Relaxed surfaces of MnO (Fm-3m)

Miller indices refer to the conventional cell with roughly a = 4.4 Å. A slab's termination, or an adsorbate's site, needn't be the most stable one. Unless it was free, the lattice is the bulk crystal's, which may come from another functional.

A (100) slab (8 Mn and 8 O atoms), relaxed in r2SCAN:
16
Lattice="3.1511 0 0 0 6.1807 0 0 0 20.8978" pbc="T T F"
Mn 1.576 1.471 7.18
O 0 3.032 7.164
Mn 1.576 4.561 7.18
O 0 6.122 7.164
Mn 0 0.007 9.34
Mn 0 3.097 9.34
O 1.576 1.55 9.354
O 1.576 4.64 9.354
O 0 0.057 11.544
O 0 3.147 11.544
Mn 1.576 1.6 11.558
Mn 1.576 4.69 11.558
Mn 0 0.136 13.717
O 1.576 1.665 13.734
Mn 0 3.226 13.717
O 1.576 4.756 13.734

A (100) slab with CO added as an adsorbate (1 C, 16 Mn and 17 O atoms), relaxed in r2SCAN with the first 16 atoms held:
34
Lattice="-6.3022 0 0 -3.1511 -6.1807 0 0 0 20.8978" pbc="T T F"
Mn -7.878 -4.71 5.93
Mn -4.727 -4.71 5.93
O -6.302 -3.149 5.914
O -3.151 -3.149 5.914
Mn -4.727 -1.619 5.93
Mn -1.576 -1.619 5.93
O -6.302 -0.059 5.914
O -3.151 -0.059 5.914
Mn -6.302 -6.174 8.09
Mn -3.151 -6.174 8.09
O -7.878 -4.631 8.104
O -4.727 -4.631 8.104
Mn -6.302 -3.083 8.09
Mn -3.151 -3.083 8.09
O -4.727 -1.541 8.104
O -1.576 -1.541 8.104
O -6.302 -6.129 10.282
O -3.151 -6.124 10.288
Mn -7.884 -4.573 10.306
Mn -4.721 -4.573 10.306
O -6.303 -3.028 10.289
O -3.151 -3.035 10.321
Mn -4.726 -1.488 10.309
Mn -1.577 -1.488 10.308
Mn -6.3 -6.029 12.449
Mn -3.149 -6.033 12.457
O -7.853 -4.531 12.468
O -4.734 -4.531 12.468
Mn -6.306 -2.962 12.453
Mn -3.156 -2.934 12.52
O -4.746 -1.421 12.476
O -1.575 -1.418 12.475
C -3.159 -2.687 14.773
O -3.181 -1.99 15.664

A (100) slab (16 Mn and 16 O atoms), relaxed in r2SCAN with the first 16 atoms held:
32
Lattice="-6.3022 0 0 -3.1511 -6.1807 0 0 0 20.8978" pbc="T T F"
Mn -7.878 -4.71 5.93
Mn -4.727 -4.71 5.93
O -6.302 -3.149 5.914
O -3.151 -3.149 5.914
Mn -4.727 -1.619 5.93
Mn -1.576 -1.619 5.93
O -6.302 -0.059 5.914
O -3.151 -0.059 5.914
Mn -6.302 -6.174 8.09
Mn -3.151 -6.174 8.09
O -7.878 -4.631 8.104
O -4.727 -4.631 8.104
Mn -6.302 -3.083 8.09
Mn -3.151 -3.083 8.09
O -4.727 -1.541 8.104
O -1.576 -1.541 8.104
O -6.302 -6.126 10.295
O -3.151 -6.126 10.296
Mn -7.878 -4.581 10.308
Mn -4.726 -4.581 10.308
O -6.302 -3.036 10.296
O -3.151 -3.036 10.296
Mn -4.727 -1.491 10.308
Mn -1.576 -1.491 10.308
Mn -6.301 -6.057 12.469
Mn -3.149 -6.057 12.47
O -7.867 -4.527 12.484
O -4.716 -4.527 12.484
Mn -6.302 -2.967 12.47
Mn -3.151 -2.966 12.471
O -4.736 -1.437 12.485
O -1.585 -1.437 12.485

A (100) slab with H2O added as an adsorbate (2 H, 16 Mn and 17 O atoms), relaxed in r2SCAN with the first 16 atoms held:
35
Lattice="-6.3022 0 0 -3.1511 -6.1807 0 0 0 20.8978" pbc="T T F"
Mn -7.878 -4.71 5.93
Mn -4.727 -4.71 5.93
O -6.302 -3.149 5.914
O -3.151 -3.149 5.914
Mn -4.727 -1.619 5.93
Mn -1.576 -1.619 5.93
O -6.302 -0.059 5.914
O -3.151 -0.059 5.914
Mn -6.302 -6.174 8.09
Mn -3.151 -6.174 8.09
O -7.878 -4.631 8.104
O -4.727 -4.631 8.104
Mn -6.302 -3.083 8.09
Mn -3.151 -3.083 8.09
O -4.727 -1.541 8.104
O -1.576 -1.541 8.104
O -6.319 -6.123 10.29
O -3.149 -6.124 10.288
Mn -7.866 -4.578 10.327
Mn -4.741 -4.57 10.306
O -6.307 -3.036 10.309
O -3.134 -3.039 10.29
Mn -4.729 -1.493 10.305
Mn -1.561 -1.493 10.299
Mn -3.105 -2.948 12.436
Mn -6.31 -6.055 12.452
Mn -3.22 -6.041 12.464
O -8.05 -4.579 12.549
O -4.826 -4.544 12.451
O -4.597 -1.442 12.482
O -1.5 -1.411 12.482
Mn -6.173 -2.871 12.565
H -7.492 -4.049 14.114
O -6.854 -3.509 14.653
H -7.383 -2.829 15.083

A (100) slab (16 Mn and 16 O atoms), relaxed in HSE06+D4 with the first 16 atoms held:
32
Lattice="-6.3022 0 0 -3.1511 -6.1807 0 0 0 20.8978" pbc="T T F"
Mn -7.878 -4.71 5.93
Mn -4.727 -4.71 5.93
O -6.302 -3.149 5.914
O -3.151 -3.149 5.914
Mn -4.727 -1.619 5.93
Mn -1.576 -1.619 5.93
O -6.302 -0.059 5.914
O -3.151 -0.059 5.914
Mn -6.302 -6.174 8.09
Mn -3.151 -6.174 8.09
O -7.878 -4.631 8.104
O -4.727 -4.631 8.104
Mn -6.302 -3.083 8.09
Mn -3.151 -3.083 8.09
O -4.727 -1.541 8.104
O -1.576 -1.541 8.104
O -6.302 -6.132 10.287
O -3.151 -6.132 10.287
Mn -7.878 -4.588 10.297
Mn -4.727 -4.588 10.297
O -6.302 -3.041 10.287
O -3.151 -3.041 10.287
Mn -4.727 -1.498 10.297
Mn -1.576 -1.498 10.297
Mn -6.302 -6.068 12.454
Mn -3.151 -6.068 12.454
O -7.878 -4.538 12.481
O -4.727 -4.538 12.481
Mn -6.302 -2.977 12.454
Mn -3.151 -2.977 12.454
O -4.727 -1.447 12.481
O -1.576 -1.447 12.481

A (100) slab with CO added as an adsorbate (1 C, 16 Mn and 17 O atoms), relaxed in HSE06+D4 with the first 16 atoms held:
34
Lattice="-6.3022 0 0 -3.1511 -6.1807 0 0 0 20.8978" pbc="T T F"
Mn -7.878 -4.71 5.93
Mn -4.727 -4.71 5.93
O -6.302 -3.149 5.914
O -3.151 -3.149 5.914
Mn -4.727 -1.619 5.93
Mn -1.576 -1.619 5.93
O -6.302 -0.059 5.914
O -3.151 -0.059 5.914
Mn -6.302 -6.174 8.09
Mn -3.151 -6.174 8.09
O -7.878 -4.631 8.104
O -4.727 -4.631 8.104
Mn -6.302 -3.083 8.09
Mn -3.151 -3.083 8.09
O -4.727 -1.541 8.104
O -1.576 -1.541 8.104
O -6.302 -6.134 10.279
O -3.151 -6.131 10.282
Mn -7.882 -4.584 10.293
Mn -4.723 -4.584 10.293
O -6.302 -3.038 10.284
O -3.151 -3.041 10.298
Mn -4.725 -1.498 10.297
Mn -1.577 -1.498 10.296
Mn -6.302 -6.061 12.436
Mn -3.151 -6.068 12.447
Mn -6.303 -2.979 12.442
O -7.865 -4.547 12.473
O -4.738 -4.547 12.473
Mn -3.151 -2.993 12.489
O -4.739 -1.437 12.483
O -1.565 -1.436 12.482
C -3.155 -2.491 14.849
O -3.161 -1.798 15.733
